Relaxed structures from a DFT study of an O vacancy in amorphous InGaZnO4 of low density (5.53 g/cm³)

They can include metastable forms and reference structures, such as a clean host or a free molecule. Learned potentials proposed many of the starting structures, and made any amorphous part.

A periodic cell (Ga24In24O95Zn24, charge +2), relaxed in r2SCAN:
167
Lattice="12.9385 0 0 0 12.9385 0 0 0 12.9385" pbc="T T T"
Zn 4.018 3.305 0.132
O 10.534 4.159 0.094
O 9.083 11.556 0.112
O 0.995 8.07 0.251
O 3.94 9.943 0.321
O 9.683 7.315 0.427
Ga 7.252 11.194 0.385
Ga 2.908 0.523 0.612
O 1.082 0.144 0.724
O 5.659 2.318 0.705
O 2.071 5.182 0.752
Ga 9.35 0.321 0.946
O 7.483 5.176 0.856
Zn 0.599 2.072 1.106
O 5.473 7.509 1.099
In 3.957 6.138 1.197
O 2.667 2.334 1.327
Zn 10.622 8.586 1.329
O 11.209 0.041 1.375
In 12.778 11.489 1.355
O 4.176 12.7 1.647
Zn 6.435 3.846 1.735
O 1.693 10.273 1.651
O 7.572 12.814 1.771
O 6.435 10.373 1.937
In 10.583 3.417 2.039
In 8.632 6.451 2.064
O 11.868 9.692 2.065
In 0.863 8.354 2.31
In 3.778 10.752 2.309
In 5.782 0.942 2.366
O 12.588 3.062 2.445
O 4.578 4.453 2.377
Ga 1.312 5.418 2.438
O 9.523 1.703 2.485
O 12.716 6.394 2.548
Ga 6.017 8.634 2.503
O 2.543 6.912 2.74
Ga 3.288 3.214 2.911
O 10.005 5.109 3.058
O 6.99 2.692 3.206
O 10.144 7.775 3.155
Zn 11.105 0.254 3.316
O 7.302 7.547 3.284
Zn 7.323 11.535 3.303
O 4.459 9.085 3.421
O 4.329 1.9 3.663
O 1.862 4.154 3.713
Ga 11.233 6.368 3.695
O 12.575 11.733 3.687
Ga 8.342 1.447 3.957
Ga 11.934 10.02 3.957
Zn 3.651 7.505 4.238
O 0.389 8.854 4.241
O 3.798 11.8 4.208
O 6.747 0.303 4.292
Zn 8.875 8.636 4.357
O 9.526 12.711 4.432
O 1.62 1.105 4.487
In 0.286 2.752 4.452
Ga 3.371 0.61 4.617
O 7.885 10.278 4.562
In 5.854 3.455 4.798
O 11.841 1.232 4.897
O 10.593 9.936 5.175
Zn 6.896 6.713 5.268
O 7.232 4.843 5.436
O 11.938 6.371 5.385
O 8.981 2.346 5.463
O 5.055 7.118 5.527
In 0.336 12.625 5.534
O 4.05 3.917 5.571
Ga 9.074 11.215 5.571
Zn 0.561 7.607 5.702
Zn 3.983 10.767 5.784
Zn 2.597 5.054 5.867
O 2.438 6.976 5.899
O 8.523 7.514 5.885
O 12.667 3.725 6.221
In 10.219 0.88 6.284
O 3.996 0.952 6.337
In 6.257 0.331 6.375
O 1.93 11.459 6.453
O 6.227 2.43 6.673
Ga 11.73 5.224 6.813
O 11.547 12.002 6.847
O 8.318 12.636 6.774
In 8.218 3.729 6.882
Ga 4.014 7.504 6.969
O 5.3 11.537 7.066
O 0.163 8.81 7.152
O 3.83 9.36 7.192
In 11.343 9.921 7.285
O 9.137 10.207 7.289
O 0.751 0.831 7.429
Ga 8.78 8.334 7.438
In 4.194 2.988 7.499
O 2.389 4.176 7.592
O 10.114 4.76 7.564
Zn 12.752 2.529 7.723
In 2.716 0.086 7.752
In 1.759 9.988 7.967
O 11.032 1.522 8.114
O 12.863 5.863 8.169
O 10.503 8.103 8.17
Zn 8.253 11.526 8.371
O 8.185 2.449 8.646
O 4.472 6.769 8.609
O 7.421 8.116 8.625
Ga 4.869 10.482 8.614
O 7.688 5.021 8.778
Zn 0.113 7.651 8.835
In 12.303 12.76 8.791
Ga 1.3 4.842 8.865
O 3.302 1.635 8.999
O 3.208 11.383 9.024
Zn 6.399 6.487 9.105
O 1.951 8.274 9.112
O 12.73 10.685 9.056
O 5.173 3.872 9.21
Ga 9.502 5.057 9.305
O 6.557 11.059 9.419
O 0.355 3.319 9.525
Ga 6.883 3.324 9.633
In 9.652 1.484 9.77
Ga 3.505 7.789 9.9
Ga 10.443 8.149 10.038
O 4.804 9.175 10.024
O 8.624 12.553 9.985
O 2.261 5.638 10.229
O 0.93 0.092 10.253
O 6.311 1.443 10.416
O 10.11 3.556 10.363
In 7.443 9.175 10.371
Zn 3.98 4.715 10.499
O 9.883 6.432 10.475
O 12.222 8.353 10.514
O 9.507 9.667 10.486
Ga 6.856 12.558 10.511
O 11.091 0.157 10.57
Zn 4.445 1.595 10.622
In 1.709 1.984 10.559
Zn 2.51 11.869 10.804
Ga 12.838 10.072 10.854
O 6.449 7.023 11.108
O 3.283 3.073 11.325
In 11.979 3.697 11.312
O 7.294 3.978 11.354
O 1.665 10.252 11.35
Zn 10.041 11.447 11.365
O 3.256 0.431 11.746
O 12.474 5.634 11.687
O 3.278 7.624 11.78
Zn 12.585 0.17 11.872
In 1.407 6.384 12.028
O 0.134 2.165 12.134
Zn 8.961 3.475 12.173
Ga 6.593 5.522 12.164
In 5.18 8.614 12.229
O 12.051 11.119 12.169
O 6.375 12.445 12.247
Zn 10.728 6.135 12.326
O 6.972 9.649 12.275
O 4.779 5.076 12.412
Zn 6.882 1.445 12.455
O 8.832 1.552 12.509
Ga 2.253 9.401 12.845

A periodic cell (Ga24In24O95Zn24, charge +2), relaxed in HSE06:
167
Lattice="12.9385 0 0 0 12.9385 0 0 0 12.9385" pbc="T T T"
Zn 4.022 3.292 0.129
O 10.533 4.144 0.094
O 9.075 11.556 0.112
O 1.023 8.056 0.254
O 3.942 9.917 0.341
O 9.695 7.302 0.443
Ga 7.255 11.177 0.371
Ga 2.902 0.509 0.609
O 1.076 0.133 0.726
O 5.657 2.303 0.723
O 2.086 5.202 0.759
O 7.461 5.182 0.877
Ga 9.335 0.316 0.961
Zn 0.596 2.064 1.101
O 5.458 7.505 1.099
In 3.97 6.123 1.21
O 2.665 2.317 1.316
Zn 10.609 8.594 1.349
In 12.767 11.493 1.349
O 11.185 0.017 1.393
O 1.686 10.269 1.643
O 4.169 12.686 1.649
Zn 6.425 3.837 1.753
O 7.56 12.828 1.775
O 6.492 10.351 1.923
In 10.578 3.414 2.035
In 8.638 6.445 2.057
O 11.876 9.698 2.062
In 0.867 8.356 2.299
In 3.744 10.749 2.312
In 5.767 0.935 2.379
O 4.562 4.441 2.374
Ga 1.34 5.439 2.448
O 9.512 1.716 2.494
O 12.553 3.002 2.457
Ga 6.027 8.634 2.486
O 12.735 6.396 2.557
O 2.558 6.921 2.744
Ga 3.278 3.199 2.897
O 10.019 5.113 3.039
O 6.965 2.69 3.235
O 10.148 7.771 3.162
Zn 11.106 0.253 3.327
O 7.307 7.536 3.264
Zn 7.332 11.532 3.293
O 4.475 9.103 3.401
O 4.307 1.888 3.661
O 1.848 4.129 3.678
Ga 11.243 6.369 3.688
O 12.583 11.734 3.695
Ga 8.333 1.45 3.958
Ga 11.949 10.023 3.952
Zn 3.664 7.533 4.238
O 0.395 8.849 4.223
O 3.757 11.799 4.201
O 6.741 0.298 4.289
In 0.276 2.746 4.45
Zn 8.865 8.624 4.357
O 9.524 12.716 4.436
O 1.603 1.109 4.511
Ga 3.35 0.609 4.623
O 7.908 10.283 4.551
In 5.853 3.433 4.833
O 11.839 1.228 4.912
O 10.613 9.946 5.173
Zn 6.897 6.696 5.271
O 11.942 6.362 5.379
O 8.966 2.338 5.475
O 7.216 4.824 5.473
O 5.062 7.137 5.53
In 0.326 12.627 5.54
O 4.059 3.906 5.598
Ga 9.086 11.214 5.565
Zn 0.564 7.613 5.696
Zn 3.982 10.792 5.788
Zn 2.637 5.072 5.922
O 2.452 6.987 5.904
O 8.505 7.527 5.896
O 12.666 3.72 6.214
O 3.981 0.936 6.339
In 10.214 0.877 6.271
In 6.262 0.323 6.364
O 1.913 11.47 6.462
O 6.214 2.399 6.686
Ga 11.736 5.221 6.809
O 8.318 12.638 6.759
In 8.229 3.727 6.892
O 11.55 11.996 6.851
Ga 4.026 7.531 6.968
O 0.164 8.822 7.145
O 5.317 11.539 7.054
O 3.827 9.377 7.19
In 11.348 9.923 7.269
O 9.145 10.217 7.28
O 0.739 0.824 7.436
Ga 8.779 8.353 7.438
In 4.196 2.975 7.515
O 2.403 4.176 7.622
O 10.121 4.759 7.566
In 2.696 0.096 7.748
Zn 12.745 2.525 7.719
In 1.756 9.997 7.958
O 11.026 1.509 8.092
O 12.872 5.865 8.161
O 10.5 8.131 8.166
Zn 8.254 11.54 8.356
O 4.477 6.798 8.605
O 7.44 8.128 8.643
Ga 4.867 10.505 8.604
O 8.189 2.471 8.656
O 7.695 5.026 8.787
Zn 0.12 7.66 8.828
In 12.303 12.755 8.783
Ga 1.294 4.84 8.875
O 3.292 1.631 8.995
O 3.206 11.399 9.005
Zn 6.411 6.504 9.124
O 1.958 8.295 9.101
O 12.747 10.694 9.052
O 5.173 3.862 9.215
Ga 9.505 5.051 9.307
O 6.56 11.085 9.408
O 0.352 3.317 9.527
Ga 6.884 3.335 9.644
In 9.665 1.488 9.735
Ga 3.517 7.829 9.883
Ga 10.435 8.158 10.03
O 4.818 9.201 10.01
O 8.627 12.577 9.966
O 0.929 0.109 10.243
O 2.247 5.624 10.242
O 6.307 1.447 10.429
O 10.129 3.545 10.358
In 7.43 9.211 10.358
O 11.09 0.161 10.543
Zn 3.969 4.705 10.504
O 9.909 6.431 10.461
O 12.213 8.37 10.5
O 9.492 9.667 10.486
Ga 6.87 12.576 10.503
Zn 4.436 1.581 10.614
In 1.704 1.991 10.555
Ga 12.842 10.079 10.845
Zn 2.502 11.873 10.787
O 6.432 7.012 11.123
O 3.277 3.058 11.324
In 11.984 3.701 11.318
O 7.308 3.99 11.357
O 1.66 10.262 11.361
Zn 10.04 11.451 11.368
O 12.491 5.62 11.714
O 3.281 7.643 11.75
Zn 12.584 0.173 11.849
O 3.257 0.418 11.751
In 1.42 6.376 12.034
O 0.131 2.169 12.127
Zn 8.971 3.447 12.161
Ga 6.588 5.514 12.177
In 5.178 8.599 12.231
O 12.053 11.127 12.157
O 6.391 12.429 12.233
Zn 10.727 6.126 12.32
O 6.954 9.642 12.255
O 4.776 5.067 12.422
Zn 6.876 1.42 12.476
O 8.821 1.545 12.537
Ga 2.26 9.396 12.838

A periodic cell (Ga24In24O95Zn24, charge +2), relaxed in r2SCAN:
167
Lattice="12.9385 0 0 0 12.9385 0 0 0 12.9385" pbc="T T T"
O 10.524 4.142 0.11
O 9.079 11.551 0.1
O 1.043 8.062 0.273
O 9.686 7.305 0.447
O 3.974 9.906 0.384
Ga 7.236 11.214 0.391
Ga 2.926 0.55 0.563
O 1.104 0.146 0.711
O 5.578 2.314 0.685
Ga 9.348 0.324 0.915
O 7.555 5.131 0.89
O 2.163 5.202 0.862
Zn 0.585 2.051 1.108
O 2.688 2.372 1.247
O 5.442 7.575 1.33
Zn 10.628 8.585 1.332
O 11.21 0.052 1.351
In 12.787 11.498 1.35
In 4.048 6.085 1.495
O 4.169 12.696 1.598
Zn 6.376 3.834 1.69
O 1.712 10.279 1.657
O 7.559 12.809 1.723
O 6.41 10.396 1.986
In 10.574 3.404 2.054
In 8.638 6.446 2.097
O 11.883 9.686 2.06
In 5.76 0.935 2.349
In 0.878 8.374 2.318
In 3.79 10.76 2.314
O 9.499 1.692 2.468
O 12.565 3.005 2.457
Ga 1.326 5.425 2.504
O 12.737 6.404 2.551
O 4.655 4.424 2.728
Ga 6.072 8.699 2.681
Ga 3.27 3.151 2.887
O 2.557 6.935 2.874
O 10.021 5.1 3.079
O 6.952 2.685 3.185
O 10.158 7.773 3.165
Zn 11.078 0.268 3.296
Zn 7.414 11.562 3.286
O 7.335 7.538 3.374
O 4.281 1.826 3.661
O 1.845 4.086 3.673
Ga 11.249 6.365 3.684
O 4.546 9.18 3.72
O 12.54 11.738 3.668
Ga 8.305 1.488 3.933
Ga 11.932 10.017 3.954
O 6.759 0.283 4.239
O 3.826 11.746 4.198
O 0.387 8.851 4.253
Zn 3.65 7.498 4.37
Zn 8.923 8.615 4.417
O 9.513 12.688 4.404
O 1.613 1.068 4.514
In 0.302 2.739 4.467
O 7.893 10.258 4.549
Ga 3.352 0.52 4.628
In 5.735 3.527 4.71
O 11.81 1.259 4.892
O 10.599 9.917 5.185
Zn 6.904 6.704 5.33
O 8.997 2.367 5.421
O 7.16 4.823 5.443
O 11.934 6.364 5.377
Zn 4.471 10.431 5.479
In 0.264 12.631 5.527
O 3.907 3.785 5.622
O 5.04 7.02 5.639
Ga 9.086 11.201 5.568
Zn 0.543 7.595 5.714
O 8.521 7.509 5.945
O 2.416 6.944 6.013
Zn 2.634 5.047 6.101
In 6.267 0.266 6.299
O 4.024 0.808 6.348
In 10.183 0.877 6.268
O 12.788 3.779 6.258
O 6.232 2.369 6.537
O 1.781 11.486 6.451
O 8.331 12.644 6.747
Ga 11.709 5.227 6.801
O 11.488 12.008 6.846
In 8.165 3.689 6.852
O 5.508 11.335 6.888
Ga 4.001 7.449 7.083
O 3.88 9.312 7.128
O 0.159 8.796 7.162
In 11.35 9.926 7.314
O 9.129 10.214 7.295
O 0.692 0.875 7.42
In 4.248 2.799 7.431
O 10.105 4.726 7.544
Ga 8.775 8.35 7.488
In 2.62 0.048 7.715
Zn 12.659 2.537 7.728
In 1.815 9.966 7.843
O 2.579 4.313 7.927
O 10.987 1.523 8.104
O 12.794 5.912 8.17
O 10.498 8.123 8.197
Zn 8.27 11.565 8.357
Ga 4.907 10.481 8.503
O 8.182 2.444 8.619
O 4.462 6.696 8.744
O 7.42 8.128 8.681
O 7.702 5.033 8.82
In 12.284 12.763 8.78
O 3.282 1.583 8.946
Ga 1.145 4.868 8.929
Zn 0.159 7.688 8.875
O 12.714 10.696 9.048
O 3.261 11.374 8.951
O 5.233 3.756 9.06
O 2.02 8.317 9.064
Zn 6.452 6.506 9.217
Ga 9.526 5.06 9.296
O 6.545 11.145 9.369
O 0.279 3.312 9.531
Ga 6.917 3.33 9.636
Zn 3.751 4.76 9.744
In 9.649 1.498 9.783
Ga 3.546 7.906 9.95
O 4.906 9.205 9.956
O 8.629 12.572 9.985
Ga 10.436 8.169 10.065
O 0.947 0.101 10.215
O 2.116 5.738 10.239
O 6.32 1.474 10.42
O 10.097 3.559 10.377
In 7.364 9.293 10.36
Zn 4.458 1.724 10.536
In 1.719 2.009 10.53
O 9.936 6.424 10.478
O 12.229 8.38 10.527
O 9.47 9.68 10.494
Ga 6.855 12.603 10.501
O 11.1 0.171 10.574
Zn 2.554 11.906 10.736
Ga 12.875 10.099 10.84
O 3.292 3.259 11.108
O 6.402 6.983 11.211
In 11.958 3.692 11.364
O 7.256 3.957 11.376
O 1.71 10.294 11.352
Zn 10.052 11.445 11.362
O 3.243 0.54 11.684
O 12.514 5.606 11.794
O 3.307 7.708 11.789
Zn 12.616 0.17 11.852
O 0.166 2.167 12.126
In 1.479 6.341 12.12
Zn 8.937 3.487 12.201
Ga 6.574 5.47 12.235
O 12.077 11.129 12.164
O 6.361 12.445 12.228
Zn 10.753 6.141 12.348
O 6.959 9.646 12.309
In 5.233 8.517 12.377
Zn 6.845 1.458 12.469
O 8.806 1.554 12.489
O 4.876 5.058 12.821
Ga 2.295 9.391 12.827
Zn 3.937 3.365 12.899

A periodic cell (Ga24In24O95Zn24, charge +2), relaxed in HSE06:
167
Lattice="12.9385 0 0 0 12.9385 0 0 0 12.9385" pbc="T T T"
O 10.524 4.125 0.109
O 9.073 11.546 0.1
O 1.077 8.045 0.277
O 3.979 9.872 0.418
Ga 7.241 11.194 0.375
O 9.697 7.292 0.467
Ga 2.921 0.541 0.565
O 1.1 0.139 0.723
O 5.576 2.295 0.704
Ga 9.334 0.316 0.927
O 7.541 5.133 0.917
O 2.174 5.217 0.869
Zn 0.584 2.047 1.106
O 2.687 2.361 1.248
O 5.434 7.558 1.343
In 12.776 11.499 1.343
O 11.188 0.029 1.365
Zn 10.613 8.593 1.353
In 4.058 6.066 1.516
O 1.7 10.272 1.648
O 4.162 12.681 1.599
Zn 6.363 3.823 1.704
O 7.55 12.82 1.72
O 6.483 10.367 1.966
In 10.571 3.404 2.051
In 8.645 6.439 2.096
O 11.892 9.691 2.059
In 0.879 8.374 2.307
In 3.742 10.758 2.319
In 5.747 0.924 2.359
O 9.496 1.706 2.477
O 12.538 2.96 2.468
Ga 1.348 5.439 2.513
O 12.755 6.404 2.562
O 4.643 4.413 2.744
Ga 6.083 8.697 2.669
Ga 3.265 3.14 2.885
O 2.571 6.935 2.877
O 10.037 5.104 3.063
O 6.932 2.677 3.208
O 10.162 7.768 3.172
Zn 11.079 0.265 3.303
Zn 7.434 11.557 3.271
O 7.342 7.529 3.36
O 4.263 1.812 3.661
O 1.83 4.067 3.651
Ga 11.259 6.365 3.681
O 4.559 9.198 3.697
O 12.549 11.739 3.675
Ga 8.299 1.493 3.932
Ga 11.951 10.019 3.953
O 6.759 0.274 4.229
O 0.398 8.844 4.236
O 3.783 11.743 4.192
Zn 3.658 7.521 4.37
Zn 8.921 8.605 4.421
O 9.515 12.689 4.407
O 1.6 1.077 4.541
In 0.29 2.735 4.466
O 7.919 10.262 4.54
Ga 3.334 0.518 4.636
In 5.737 3.51 4.732
O 11.811 1.254 4.903
O 10.622 9.924 5.186
Zn 6.909 6.689 5.329
O 8.984 2.357 5.43
O 11.938 6.357 5.375
O 7.144 4.806 5.477
Zn 4.473 10.442 5.464
In 0.254 12.633 5.532
O 3.924 3.784 5.648
O 5.049 7.049 5.638
Ga 9.102 11.199 5.563
Zn 0.546 7.599 5.71
O 2.432 6.947 6.016
O 8.508 7.522 5.957
Zn 2.663 5.055 6.138
O 12.767 3.77 6.25
In 6.273 0.259 6.28
O 4.013 0.801 6.349
In 10.181 0.874 6.254
O 6.225 2.341 6.541
O 1.756 11.498 6.465
O 8.332 12.647 6.731
Ga 11.71 5.226 6.801
O 11.489 12.006 6.848
In 8.173 3.683 6.857
O 5.514 11.343 6.87
Ga 4.011 7.473 7.078
O 3.867 9.331 7.109
O 0.162 8.809 7.156
In 11.356 9.931 7.305
O 9.138 10.223 7.287
O 0.684 0.87 7.43
In 4.26 2.784 7.439
O 10.104 4.734 7.549
Ga 8.777 8.367 7.49
In 2.607 0.058 7.709
Zn 12.658 2.535 7.728
In 1.816 9.971 7.832
O 2.575 4.312 7.949
O 10.983 1.514 8.081
O 12.802 5.915 8.163
O 10.498 8.151 8.197
Zn 8.273 11.581 8.341
Ga 4.901 10.507 8.479
O 8.184 2.468 8.625
O 4.461 6.72 8.735
O 7.446 8.133 8.703
O 7.703 5.039 8.837
In 12.285 12.759 8.772
O 3.273 1.584 8.937
Ga 1.139 4.873 8.942
Zn 0.161 7.702 8.871
O 3.257 11.391 8.932
O 12.717 10.704 9.047
O 5.231 3.746 9.061
O 2.023 8.342 9.064
Zn 6.461 6.524 9.239
Ga 9.524 5.059 9.301
O 6.545 11.178 9.351
O 0.279 3.316 9.537
Ga 6.915 3.343 9.646
In 9.662 1.504 9.745
Zn 3.74 4.754 9.734
Ga 3.56 7.94 9.933
O 4.923 9.226 9.905
O 8.631 12.6 9.963
Ga 10.424 8.185 10.06
O 0.945 0.117 10.208
O 2.107 5.736 10.253
In 7.34 9.339 10.336
O 6.314 1.48 10.432
O 10.114 3.551 10.372
O 11.098 0.176 10.545
Zn 4.447 1.715 10.525
In 1.715 2.013 10.528
O 9.954 6.428 10.467
O 12.216 8.4 10.518
O 9.45 9.686 10.49
Ga 6.867 12.625 10.489
Zn 2.545 11.912 10.721
Ga 12.879 10.107 10.834
O 3.284 3.248 11.107
O 6.371 6.958 11.233
In 11.961 3.693 11.37
O 7.268 3.963 11.382
O 1.706 10.304 11.365
Zn 10.047 11.45 11.36
O 3.237 0.536 11.689
Zn 12.61 0.175 11.831
O 12.524 5.59 11.818
O 3.321 7.737 11.765
O 0.163 2.169 12.12
In 1.485 6.33 12.126
Zn 8.947 3.455 12.189
O 12.08 11.141 12.154
O 6.379 12.427 12.21
Ga 6.573 5.454 12.256
Zn 10.746 6.132 12.339
O 6.935 9.638 12.28
In 5.24 8.49 12.399
Zn 6.839 1.43 12.488
O 8.795 1.544 12.515
Ga 2.312 9.378 12.813
Zn 3.934 3.353 12.899
O 4.884 5.036 12.856

A periodic cell (Ga24In24O95Zn24), relaxed in r2SCAN:
167
Lattice="12.9385 0 0 0 12.9385 0 0 0 12.9385" pbc="T T T"
Zn 3.918 3.373 0.007
O 10.445 4.25 0.099
O 9.244 11.627 0.063
O 1.129 8.088 0.241
Ga 7.481 11.121 0.335
O 9.434 7.317 0.429
O 4.007 9.965 0.362
Ga 3.029 0.516 0.547
O 1.176 0.072 0.653
O 5.528 2.222 0.812
Ga 9.389 0.387 0.935
Zn 0.676 1.914 0.931
O 7.375 5.034 0.925
O 2.14 5.316 0.906
O 2.717 2.338 1.237
O 5.57 7.608 1.185
O 11.247 0.129 1.367
In 12.729 11.459 1.352
Zn 10.493 8.409 1.523
In 4.014 6.209 1.635
O 1.626 10.26 1.587
O 4.204 12.628 1.632
O 12.822 3.37 1.767
Zn 6.242 3.754 1.778
O 7.681 12.884 1.802
O 7.148 10.211 1.918
In 10.753 3.573 2.037
O 11.749 9.601 2.1
Ga 0.857 4.924 2.156
In 8.388 6.28 2.222
In 1.036 8.261 2.334
In 3.577 10.747 2.313
In 5.808 0.777 2.535
Ga 6.243 8.731 2.532
O 9.676 1.858 2.553
O 12.792 6.428 2.561
O 4.574 4.407 2.787
Ga 3.19 3.101 2.92
O 2.886 7.388 2.913
O 9.077 4.495 3.013
O 10.065 7.287 3.222
Zn 10.909 0.25 3.296
O 6.826 2.62 3.327
Zn 7.765 11.588 3.349
O 7.227 7.461 3.5
O 4.84 9.448 3.514
O 1.736 4.066 3.629
O 12.47 11.743 3.633
O 4.205 1.766 3.692
Ga 8.611 2.851 3.753
Ga 11.415 6.142 3.844
O 11.575 4.312 3.87
Ga 11.911 10.007 3.949
O 0.485 8.962 4.233
O 3.304 11.656 4.228
O 6.145 12.494 4.285
O 9.518 12.408 4.421
O 1.472 1.24 4.485
In 0.069 2.902 4.501
Zn 8.854 8.384 4.545
O 7.904 10.106 4.641
Ga 3.178 0.511 4.664
Zn 3.568 7.821 4.695
O 11.65 1.352 4.841
In 5.552 3.514 4.777
Zn 5.155 10.771 4.891
O 10.625 9.713 5.212
O 8.994 2.572 5.513
In 0.116 12.788 5.469
O 6.969 4.817 5.558
O 11.813 6.595 5.564
Zn 6.652 6.728 5.64
Ga 9.13 11.017 5.649
O 3.704 3.673 5.655
Zn 0.532 7.594 5.689
Zn 2.089 4.684 5.769
In 2.268 9.879 5.798
O 2.167 6.586 5.857
O 4.798 7.02 6.025
In 9.98 0.838 6.169
O 8.311 7.513 6.205
In 6.17 0.146 6.354
O 3.91 0.717 6.38
O 0.119 3.971 6.402
O 6.157 2.282 6.523
O 1.495 11.63 6.465
O 8.245 12.592 6.721
O 5.366 11.08 6.76
O 11.396 12.037 6.756
Ga 11.82 5.401 6.945
In 8.023 3.703 6.982
O 0.398 9.028 7
Ga 3.526 6.56 7.32
In 11.494 9.942 7.296
O 0.584 0.991 7.407
In 4.207 2.764 7.436
O 9.189 10.198 7.419
O 10.273 4.732 7.656
Ga 8.865 8.345 7.703
In 2.456 -0.001 7.78
Zn 12.519 2.624 7.764
O 2.786 4.792 7.896
O 10.869 1.538 8.019
O 10.685 8.093 8.133
O 12.906 6.134 8.267
O 2.678 7.916 8.351
Zn 8.228 11.556 8.395
Zn 0.76 7.981 8.581
Ga 4.987 10.734 8.573
O 8.128 2.373 8.681
In 12.206 12.787 8.701
O 7.774 4.992 8.832
O 3.181 1.661 8.907
Ga 1.236 5.008 8.928
O 3.405 11.567 8.975
O 6.365 11.887 9.012
O 5.231 3.577 9.102
O 4.731 6.452 9.074
O 7.882 8.06 9.193
O 12.159 10.755 9.209
Ga 9.585 5.043 9.341
Zn 6.636 6.604 9.275
O 0.329 3.451 9.479
In 9.648 1.471 9.798
Ga 6.901 3.244 9.752
Ga 3.801 7.969 9.79
O 5.017 9.334 9.784
Zn 3.905 4.794 9.939
Ga 11.014 8.018 9.936
O 0.998 0.084 10.074
O 8.716 12.448 10.074
O 2.164 5.712 10.334
O 12.804 8.296 10.324
O 10.107 3.547 10.419
Zn 4.474 1.729 10.468
In 1.718 2.046 10.454
O 10.036 6.471 10.514
O 11.161 0.272 10.573
O 6.36 1.508 10.64
Ga 6.916 12.623 10.569
Zn 2.628 11.921 10.691
Ga 12.918 10.124 10.784
O 10.142 9.327 10.937
O 3.323 3.248 11.134
O 1.765 10.305 11.237
In 8.405 8.241 11.284
Zn 10.211 11.411 11.33
In 11.973 3.741 11.386
O 7.227 4.044 11.394
O 6.641 6.987 11.384
O 3.411 7.895 11.616
O 3.282 0.551 11.665
Zn 12.733 0.123 11.75
O 0.184 2.141 11.969
O 12.492 5.641 11.952
In 1.492 6.399 12.1
O 7.165 9.663 12.104
In 5.343 8.702 12.243
O 12.191 11.154 12.169
Zn 8.855 3.51 12.278
Ga 6.432 5.446 12.335
O 6.454 12.341 12.295
O 8.781 1.599 12.549
Zn 10.705 6.156 12.457
Zn 6.821 1.348 12.655
Ga 2.368 9.389 12.704
O 4.706 5.138 12.843
